Relaxed structures from a DFT study of In on Zn's site at the threading mixed (a+c) dislocation in ZnO (P63mc)

They can include metastable forms and reference structures, such as a clean host or a free molecule. Learned potentials proposed many of the starting structures, and made any amorphous part.

The defect in the perfect supercell (InO336Zn335, charge +1), relaxed in r2SCAN:
672
Lattice="17.7938 -19.6126 0 21.0291 19.6126 0 0 0 10.4225" pbc="T T T"
Zn 16.128 -14.872 0.023
Zn 19.46 -14.872 0.022
Zn 17.794 -12.11 0.001
Zn 1.654 -1.011 0.023
Zn 37.167 -1.012 0.024
Zn 4.879 -0.949 0.001
Zn 33.943 -0.95 0.001
Zn 3.32 1.874 0.023
Zn 35.502 1.873 0.023
O 16.183 -14.948 1.993
O 19.405 -14.948 1.992
O 22.644 -14.944 1.975
O 11.324 -12.143 1.967
O 14.557 -12.142 1.974
O 17.794 -12.143 1.977
O 21.031 -12.142 1.973
O 24.264 -12.142 1.967
O 9.705 -9.34 1.963
O 12.94 -9.339 1.965
O 16.176 -9.34 1.967
O 19.412 -9.34 1.966
O 22.648 -9.338 1.965
O 25.883 -9.339 1.962
O 8.087 -6.538 1.963
O 11.322 -6.537 1.962
O 14.558 -6.537 1.962
O 17.794 -6.537 1.962
O 21.03 -6.537 1.962
O 24.266 -6.537 1.961
O 27.501 -6.537 1.961
O 30.736 -6.538 1.962
O 6.469 -3.735 1.967
O 9.705 -3.735 1.963
O 12.941 -3.734 1.961
O 16.177 -3.734 1.96
O 19.412 -3.735 1.96
O 22.647 -3.735 1.959
O 25.883 -3.735 1.96
O 29.118 -3.736 1.962
O 32.353 -3.736 1.967
O 1.615 -0.925 1.993
O 4.85 -0.933 1.978
O 8.087 -0.932 1.967
O 11.324 -0.932 1.962
O 14.56 -0.933 1.96
O 17.795 -0.933 1.959
O 21.029 -0.933 1.959
O 24.264 -0.933 1.959
O 27.499 -0.933 1.962
O 30.735 -0.933 1.967
O 33.972 -0.933 1.977
O 37.206 -0.925 1.993
O 3.227 1.865 1.993
O 6.47 1.87 1.973
O 9.707 1.869 1.965
O 12.943 1.869 1.961
O 16.177 1.869 1.959
O 19.412 1.869 1.958
O 22.646 1.868 1.959
O 25.88 1.868 1.961
O 29.116 1.868 1.965
O 32.352 1.869 1.973
O 35.595 1.865 1.993
O 8.087 4.67 1.967
O 11.324 4.67 1.962
O 14.56 4.67 1.96
O 17.794 4.67 1.959
O 21.029 4.67 1.959
O 24.263 4.67 1.96
O 27.499 4.669 1.962
O 30.735 4.669 1.967
O 33.973 4.668 1.975
O 9.706 7.471 1.962
O 12.942 7.471 1.96
O 16.177 7.471 1.96
O 19.412 7.471 1.96
O 22.646 7.471 1.96
O 25.881 7.471 1.961
O 29.117 7.47 1.963
O 11.324 10.273 1.961
O 14.559 10.272 1.961
O 17.794 10.272 1.962
O 21.029 10.273 1.962
O 24.263 10.273 1.963
O 27.498 10.272 1.963
O 16.177 13.073 1.965
O 19.412 13.075 1.967
O 22.645 13.076 1.967
O 25.881 13.074 1.966
O 17.795 15.876 1.973
O 21.028 15.88 1.975
O 24.262 15.876 1.974
O 17.793 -17.744 2.068
Zn 14.547 -15.871 2.617
Zn 21.041 -15.87 2.616
Zn 12.934 -13.07 2.601
Zn 16.172 -13.056 2.61
Zn 19.417 -13.056 2.61
Zn 22.655 -13.069 2.601
Zn 11.32 -10.27 2.593
Zn 14.556 -10.263 2.596
Zn 17.795 -10.261 2.598
Zn 21.033 -10.263 2.595
Zn 24.268 -10.269 2.592
Zn 27.502 -10.272 2.589
Zn 9.706 -7.471 2.59
Zn 12.941 -7.466 2.591
Zn 16.177 -7.464 2.591
Zn 19.413 -7.464 2.59
Zn 22.649 -7.465 2.59
Zn 25.883 -7.469 2.589
Zn 29.116 -7.473 2.588
Zn 4.858 -4.678 2.596
Zn 8.092 -4.672 2.592
Zn 11.326 -4.668 2.589
Zn 14.561 -4.665 2.588
Zn 17.795 -4.665 2.588
Zn 21.03 -4.665 2.588
Zn 24.264 -4.667 2.588
Zn 27.497 -4.67 2.588
Zn 30.73 -4.674 2.591
Zn 3.249 -1.881 2.61
Zn 6.48 -1.873 2.598
Zn 9.712 -1.868 2.591
Zn 12.945 -1.866 2.588
Zn 16.179 -1.865 2.587
Zn 19.412 -1.865 2.586
Zn 22.645 -1.866 2.587
Zn 25.878 -1.867 2.588
Zn 29.11 -1.87 2.591
Zn 32.342 -1.874 2.598
Zn 35.573 -1.882 2.61
Zn 4.872 0.929 2.61
Zn 8.099 0.934 2.596
Zn 11.331 0.935 2.59
Zn 14.563 0.935 2.587
Zn 17.795 0.935 2.586
Zn 21.028 0.935 2.586
Zn 24.26 0.934 2.587
Zn 27.492 0.933 2.59
Zn 30.723 0.932 2.596
Zn 33.951 0.928 2.61
Zn 6.48 3.74 2.601
Zn 9.712 3.738 2.592
Zn 12.945 3.737 2.588
Zn 16.178 3.736 2.587
Zn 19.411 3.735 2.587
Zn 22.644 3.735 2.587
Zn 25.877 3.735 2.588
Zn 29.11 3.736 2.592
Zn 32.343 3.738 2.601
Zn 8.094 6.541 2.593
Zn 11.327 6.538 2.589
Zn 14.561 6.536 2.588
Zn 17.794 6.535 2.587
Zn 21.028 6.535 2.588
Zn 24.262 6.535 2.588
Zn 27.495 6.537 2.59
Zn 30.729 6.539 2.594
Zn 12.942 9.337 2.588
Zn 16.176 9.335 2.588
Zn 19.41 9.334 2.589
Zn 22.645 9.335 2.589
Zn 25.88 9.336 2.59
Zn 29.115 9.338 2.591
Zn 14.556 12.136 2.59
Zn 17.792 12.134 2.592
Zn 21.028 12.134 2.593
Zn 24.264 12.135 2.593
Zn 27.501 12.137 2.591
Zn 16.169 14.934 2.596
Zn 19.409 14.933 2.601
Zn 22.647 14.933 2.602
Zn 21.029 17.731 2.617
Zn 17.794 -15.825 2.685
Zn 1.661 0.909 2.686
Zn 37.161 0.909 2.685
O 14.557 -15.877 4.592
O 17.794 -15.88 4.646
O 21.03 -15.876 4.591
O 12.942 -13.076 4.579
O 16.177 -13.073 4.586
O 19.412 -13.072 4.585
O 22.646 -13.076 4.578
O 11.325 -10.274 4.571
O 14.56 -10.271 4.573
O 17.794 -10.271 4.575
O 21.029 -10.27 4.573
O 24.263 -10.273 4.57
O 27.498 -10.274 4.567
O 9.708 -7.472 4.568
O 12.943 -7.47 4.568
O 16.177 -7.469 4.569
O 19.412 -7.469 4.568
O 22.646 -7.469 4.567
O 25.88 -7.471 4.566
O 29.115 -7.473 4.566
O 4.855 -4.671 4.574
O 8.09 -4.67 4.569
O 11.325 -4.668 4.567
O 14.56 -4.668 4.566
O 17.795 -4.667 4.565
O 21.029 -4.668 4.565
O 24.263 -4.668 4.565
O 27.498 -4.67 4.566
O 30.733 -4.671 4.569
O 3.237 -1.869 4.586
O 6.472 -1.868 4.575
O 9.708 -1.868 4.569
O 12.943 -1.867 4.566
O 16.178 -1.866 4.564
O 19.412 -1.866 4.564
O 22.646 -1.867 4.564
O 25.88 -1.868 4.566
O 29.115 -1.869 4.569
O 32.35 -1.869 4.575
O 35.585 -1.87 4.585
O 1.615 0.935 4.647
O 4.855 0.933 4.585
O 8.091 0.933 4.573
O 11.326 0.934 4.568
O 14.56 0.935 4.565
O 17.794 0.935 4.564
O 21.029 0.935 4.564
O 24.263 0.934 4.565
O 27.497 0.933 4.567
O 30.732 0.932 4.573
O 33.967 0.932 4.585
O 37.207 0.935 4.647
O 6.47 3.736 4.578
O 9.706 3.736 4.57
O 12.942 3.736 4.566
O 16.177 3.736 4.564
O 19.411 3.736 4.564
O 22.646 3.736 4.565
O 25.881 3.735 4.566
O 29.117 3.735 4.57
O 32.353 3.735 4.579
O 8.087 6.537 4.571
O 11.323 6.537 4.567
O 14.559 6.537 4.565
O 17.794 6.537 4.565
O 21.029 6.537 4.565
O 24.264 6.537 4.566
O 27.5 6.537 4.568
O 30.736 6.536 4.572
O 12.94 9.338 4.566
O 16.176 9.339 4.566
O 19.411 9.339 4.567
O 22.646 9.339 4.567
O 25.882 9.339 4.568
O 29.119 9.338 4.569
O 14.557 12.14 4.568
O 17.793 12.141 4.57
O 21.029 12.142 4.571
O 24.264 12.141 4.571
O 27.501 12.14 4.569
O 16.173 14.941 4.573
O 19.411 14.943 4.579
O 22.646 14.943 4.579
O 21.029 17.743 4.592
Zn 16.155 -14.925 5.225
Zn 19.433 -14.924 5.225
Zn 22.66 -14.935 5.212
Zn 11.317 -12.137 5.201
Zn 14.551 -12.129 5.205
Zn 17.794 -12.128 5.209
Zn 21.038 -12.129 5.204
Zn 24.271 -12.135 5.2
Zn 9.704 -9.338 5.196
Zn 12.938 -9.332 5.198
Zn 16.175 -9.33 5.199
Zn 19.414 -9.329 5.199
Zn 22.651 -9.332 5.197
Zn 25.884 -9.336 5.195
Zn 8.09 -6.54 5.196
Zn 11.324 -6.535 5.195
Zn 14.56 -6.532 5.195
Zn 17.795 -6.53 5.195
Zn 21.03 -6.531 5.194
Zn 24.265 -6.533 5.194
Zn 27.498 -6.538 5.194
Zn 30.732 -6.541 5.195
Zn 6.477 -3.741 5.2
Zn 9.71 -3.736 5.196
Zn 12.944 -3.733 5.194
Zn 16.178 -3.731 5.193
Zn 19.412 -3.731 5.193
Zn 22.646 -3.732 5.193
Zn 25.879 -3.735 5.193
Zn 29.112 -3.738 5.195
Zn 32.345 -3.742 5.199
Zn 1.623 -0.962 5.225
Zn 37.199 -0.962 5.225
Zn 4.864 -0.94 5.209
Zn 8.097 -0.935 5.199
Zn 11.33 -0.933 5.195
Zn 14.563 -0.932 5.193
Zn 17.796 -0.931 5.192
Zn 21.028 -0.932 5.192
Zn 24.261 -0.933 5.193
Zn 27.494 -0.935 5.195
Zn 30.726 -0.937 5.199
Zn 33.958 -0.941 5.209
Zn 3.262 1.877 5.225
Zn 6.485 1.87 5.205
Zn 9.715 1.869 5.197
Zn 12.947 1.869 5.194
Zn 16.179 1.869 5.192
Zn 19.412 1.869 5.192
Zn 22.644 1.868 5.192
Zn 25.876 1.868 5.194
Zn 29.108 1.867 5.197
Zn 32.337 1.868 5.205
Zn 35.56 1.876 5.225
Zn 8.097 4.673 5.2
Zn 11.329 4.671 5.195
Zn 14.562 4.67 5.193
Zn 17.795 4.669 5.192
Zn 21.028 4.668 5.192
Zn 24.261 4.669 5.193
Zn 27.494 4.669 5.196
Zn 30.726 4.671 5.201
Zn 33.957 4.676 5.212
Zn 9.71 7.473 5.196
Zn 12.943 7.47 5.194
Zn 16.177 7.469 5.193
Zn 19.411 7.468 5.193
Zn 22.645 7.468 5.194
Zn 25.879 7.469 5.194
Zn 29.113 7.471 5.196
Zn 11.324 10.272 5.194
Zn 14.558 10.269 5.194
Zn 17.793 10.268 5.195
Zn 21.028 10.267 5.196
Zn 24.264 10.268 5.196
Zn 27.499 10.27 5.195
Zn 16.172 13.067 5.197
Zn 19.409 13.066 5.2
Zn 22.647 13.066 5.201
Zn 25.884 13.068 5.198
Zn 17.787 15.863 5.205
Zn 21.028 15.861 5.212
Zn 24.27 15.864 5.205
Zn 17.793 -17.744 5.276
O 16.16 -14.929 7.204
O 19.427 -14.929 7.204
O 22.651 -14.94 7.191
O 11.321 -12.14 7.179
O 14.552 -12.134 7.183
O 17.794 -12.137 7.187
O 21.036 -12.134 7.182
O 24.267 -12.139 7.178
O 9.704 -9.339 7.174
O 12.937 -9.336 7.176
O 16.175 -9.336 7.177
O 19.413 -9.336 7.177
O 22.651 -9.335 7.175
O 25.884 -9.338 7.173
O 8.087 -6.538 7.174
O 11.322 -6.536 7.173
O 14.558 -6.535 7.173
O 17.794 -6.535 7.173
O 21.03 -6.535 7.172
O 24.266 -6.535 7.172
O 27.5 -6.537 7.172
O 30.735 -6.539 7.173
O 6.471 -3.737 7.178
O 9.706 -3.735 7.174
O 12.941 -3.734 7.172
O 16.177 -3.734 7.171
O 19.412 -3.734 7.17
O 22.647 -3.734 7.17
O 25.882 -3.735 7.171
O 29.117 -3.736 7.173
O 32.351 -3.738 7.177
O 1.62 -0.955 7.204
O 37.201 -0.955 7.204
O 4.855 -0.935 7.187
O 8.09 -0.933 7.177
O 11.325 -0.933 7.173
O 14.56 -0.932 7.171
O 17.795 -0.932 7.17
O 21.029 -0.933 7.17
O 24.263 -0.933 7.17
O 27.498 -0.933 7.173
O 30.732 -0.935 7.177
O 33.967 -0.936 7.187
O 3.254 1.875 7.204
O 6.48 1.871 7.183
O 9.711 1.87 7.175
O 12.944 1.869 7.171
O 16.178 1.869 7.17
O 19.412 1.869 7.169
O 22.645 1.868 7.17
O 25.879 1.868 7.171
O 29.112 1.869 7.175
O 32.342 1.869 7.183
O 35.567 1.875 7.205
O 8.091 4.671 7.178
O 11.326 4.67 7.173
O 14.56 4.67 7.171
O 17.795 4.67 7.17
O 21.028 4.669 7.17
O 24.262 4.669 7.171
O 27.497 4.67 7.173
O 30.732 4.67 7.179
O 33.966 4.671 7.192
O 9.708 7.472 7.174
O 12.942 7.471 7.171
O 16.177 7.47 7.171
O 19.412 7.47 7.171
O 22.645 7.47 7.171
O 25.88 7.47 7.172
O 29.115 7.47 7.175
O 11.325 10.273 7.172
O 14.559 10.27 7.172
O 17.794 10.271 7.173
O 21.029 10.271 7.174
O 24.263 10.271 7.174
O 27.498 10.271 7.173
O 16.175 13.069 7.175
O 19.411 13.071 7.179
O 22.646 13.072 7.179
O 25.882 13.07 7.176
O 17.791 15.867 7.183
O 21.028 15.872 7.192
O 24.266 15.867 7.183
O 17.793 -17.745 7.29
Zn 14.541 -15.867 7.829
Zn 21.047 -15.866 7.829
Zn 17.794 -15.822 7.77
Zn 12.933 -13.066 7.81
Zn 22.656 -13.065 7.809
Zn 16.168 -13.045 7.815
Zn 19.42 -13.044 7.814
Zn 11.32 -10.268 7.804
Zn 14.554 -10.258 7.805
Zn 17.795 -10.257 7.806
Zn 21.035 -10.257 7.804
Zn 24.269 -10.267 7.803
Zn 27.502 -10.272 7.8
Zn 9.707 -7.471 7.801
Zn 12.94 -7.464 7.801
Zn 16.177 -7.462 7.802
Zn 19.413 -7.462 7.801
Zn 22.649 -7.463 7.8
Zn 25.883 -7.469 7.8
Zn 29.115 -7.473 7.8
Zn 4.862 -4.682 7.805
Zn 8.094 -4.673 7.802
Zn 11.327 -4.667 7.8
Zn 14.561 -4.665 7.799
Zn 17.795 -4.664 7.799
Zn 21.03 -4.664 7.799
Zn 24.264 -4.666 7.798
Zn 27.496 -4.67 7.799
Zn 30.728 -4.675 7.802
Zn 3.257 -1.89 7.814
Zn 6.484 -1.875 7.807
Zn 9.714 -1.869 7.802
Zn 12.946 -1.866 7.799
Zn 16.179 -1.865 7.798
Zn 19.412 -1.865 7.798
Zn 22.645 -1.866 7.798
Zn 25.877 -1.867 7.799
Zn 29.108 -1.871 7.802
Zn 32.338 -1.876 7.806
Zn 35.565 -1.891 7.814
Zn 1.664 0.907 7.77
Zn 4.883 0.927 7.814
Zn 8.104 0.933 7.805
Zn 11.333 0.935 7.801
Zn 14.564 0.935 7.798
Zn 17.796 0.935 7.798
Zn 21.028 0.935 7.798
Zn 24.259 0.934 7.798
Zn 27.49 0.933 7.801
Zn 30.718 0.931 7.805
Zn 33.939 0.925 7.814
Zn 37.157 0.906 7.77
Zn 6.484 3.739 7.81
Zn 9.714 3.737 7.803
Zn 12.946 3.737 7.799
Zn 16.179 3.736 7.798
Zn 19.411 3.735 7.798
Zn 22.644 3.735 7.798
Zn 25.876 3.735 7.8
Zn 29.108 3.736 7.803
Zn 32.339 3.738 7.81
Zn 8.095 6.542 7.804
Zn 11.328 6.538 7.8
Zn 14.561 6.536 7.799
Zn 17.794 6.535 7.798
Zn 21.028 6.534 7.799
Zn 24.261 6.535 7.799
Zn 27.495 6.537 7.801
Zn 30.728 6.54 7.805
Zn 12.941 9.337 7.799
Zn 16.176 9.335 7.8
Zn 19.41 9.334 7.8
Zn 22.645 9.334 7.801
Zn 25.88 9.335 7.801
Zn 29.115 9.338 7.801
Zn 14.554 12.134 7.801
Zn 17.791 12.132 7.803
Zn 21.028 12.132 7.804
Zn 24.265 12.133 7.804
Zn 27.502 12.136 7.802
Zn 16.165 14.93 7.805
Zn 19.406 14.929 7.81
Zn 22.65 14.93 7.81
Zn 21.028 17.724 7.829
O 14.568 -15.883 9.813
O 21.02 -15.882 9.812
O 17.794 -15.787 9.788
O 12.944 -13.076 9.789
O 22.644 -13.075 9.789
O 16.173 -13.045 9.794
O 19.416 -13.044 9.793
O 11.325 -10.274 9.782
O 14.557 -10.261 9.783
O 17.794 -10.259 9.784
O 21.032 -10.261 9.783
O 24.263 -10.273 9.781
O 27.498 -10.274 9.778
O 9.709 -7.473 9.779
O 12.942 -7.467 9.779
O 16.177 -7.465 9.78
O 19.412 -7.465 9.779
O 22.647 -7.466 9.778
O 25.88 -7.472 9.778
O 29.114 -7.474 9.778
O 4.862 -4.678 9.784
O 8.094 -4.673 9.781
O 11.327 -4.668 9.778
O 14.561 -4.666 9.777
O 17.795 -4.666 9.777
O 21.029 -4.666 9.776
O 24.263 -4.668 9.777
O 27.496 -4.671 9.777
O 30.729 -4.674 9.78
O 3.26 -1.886 9.794
O 6.482 -1.874 9.785
O 9.712 -1.869 9.78
O 12.945 -1.866 9.777
O 16.178 -1.866 9.776
O 19.412 -1.865 9.775
O 22.645 -1.866 9.776
O 25.878 -1.868 9.777
O 29.111 -1.871 9.78
O 32.34 -1.875 9.784
O 35.563 -1.887 9.794
O 1.695 0.889 9.789
O 4.881 0.922 9.794
O 8.1 0.931 9.783
O 11.329 0.934 9.779
O 14.562 0.935 9.776
O 17.795 0.935 9.775
O 21.028 0.935 9.775
O 24.261 0.934 9.776
O 27.494 0.933 9.779
O 30.722 0.929 9.783
O 33.942 0.921 9.794
O 37.127 0.888 9.789
O 6.469 3.734 9.789
O 9.706 3.736 9.781
O 12.942 3.737 9.777
O 16.177 3.737 9.776
O 19.411 3.736 9.776
O 22.646 3.736 9.776
O 25.881 3.736 9.778
O 29.117 3.735 9.782
O 32.354 3.733 9.789
O 8.086 6.537 9.783
O 11.322 6.537 9.778
O 14.559 6.537 9.777
O 17.794 6.537 9.776
O 21.029 6.537 9.777
O 24.264 6.537 9.777
O 27.5 6.537 9.779
O 30.737 6.536 9.783
O 12.939 9.337 9.777
O 16.176 9.338 9.778
O 19.411 9.339 9.778
O 22.646 9.339 9.779
O 25.882 9.338 9.779
O 29.119 9.337 9.78
O 14.554 12.137 9.779
O 17.793 12.14 9.782
O 21.029 12.142 9.783
O 24.265 12.141 9.782
O 27.503 12.137 9.78
O 16.166 14.934 9.783
O 19.41 14.944 9.789
O 22.648 14.945 9.79
O 21.029 17.755 9.813
In 17.793 -17.745 10.416
Zn 22.664 -14.933 10.421
Zn 11.317 -12.137 10.412
Zn 14.542 -12.114 10.419
Zn 21.047 -12.113 10.419
Zn 24.272 -12.135 10.411
Zn 9.704 -9.339 10.408
Zn 12.935 -9.328 10.41
Zn 16.174 -9.324 10.411
Zn 19.415 -9.323 10.411
Zn 22.654 -9.327 10.409
Zn 25.885 -9.336 10.407
Zn 8.091 -6.542 10.408
Zn 11.324 -6.534 10.407
Zn 14.559 -6.529 10.407
Zn 17.795 -6.528 10.407
Zn 21.032 -6.529 10.406
Zn 24.266 -6.532 10.406
Zn 27.498 -6.538 10.405
Zn 30.73 -6.543 10.407
Zn 6.481 -3.745 10.412
Zn 9.712 -3.737 10.408
Zn 12.945 -3.732 10.405
Zn 16.178 -3.73 10.404
Zn 19.413 -3.73 10.404
Zn 22.646 -3.731 10.404
Zn 25.879 -3.734 10.405
Zn 29.11 -3.739 10.407
Zn 32.34 -3.746 10.412
Zn 8.103 -0.937 10.412
Zn 11.332 -0.933 10.407
Zn 14.563 -0.931 10.404
Zn 17.796 -0.931 10.403
Zn 21.028 -0.931 10.403
Zn 24.26 -0.932 10.404
Zn 27.491 -0.935 10.406
Zn 30.72 -0.939 10.411
Zn 6.504 1.87 10.419
Zn 9.721 1.87 10.41
Zn 12.949 1.87 10.405
Zn 16.18 1.87 10.404
Zn 19.412 1.869 10.403
Zn 22.643 1.869 10.404
Zn 25.874 1.868 10.406
Zn 29.102 1.868 10.41
Zn 32.319 1.868 10.419
Zn 8.097 4.673 10.411
Zn 11.329 4.671 10.407
Zn 14.562 4.67 10.404
Zn 17.795 4.669 10.404
Zn 21.028 4.669 10.404
Zn 24.261 4.669 10.405
Zn 27.494 4.669 10.407
Zn 30.726 4.671 10.412
Zn 33.954 4.678 10.421
Zn 9.71 7.473 10.407
Zn 12.943 7.47 10.405
Zn 16.177 7.468 10.404
Zn 19.411 7.468 10.405
Zn 22.645 7.468 10.405
Zn 25.879 7.469 10.406
Zn 29.113 7.47 10.408
Zn 11.323 10.271 10.405
Zn 14.557 10.267 10.406
Zn 17.793 10.267 10.407
Zn 21.028 10.268 10.407
Zn 24.264 10.268 10.407
Zn 27.5 10.268 10.407
Zn 16.17 13.061 10.41
Zn 19.409 13.065 10.412
Zn 22.647 13.065 10.412
Zn 25.887 13.062 10.41
Zn 17.777 15.846 10.419
Zn 24.279 15.847 10.419
Zn 21.028 15.857 10.421
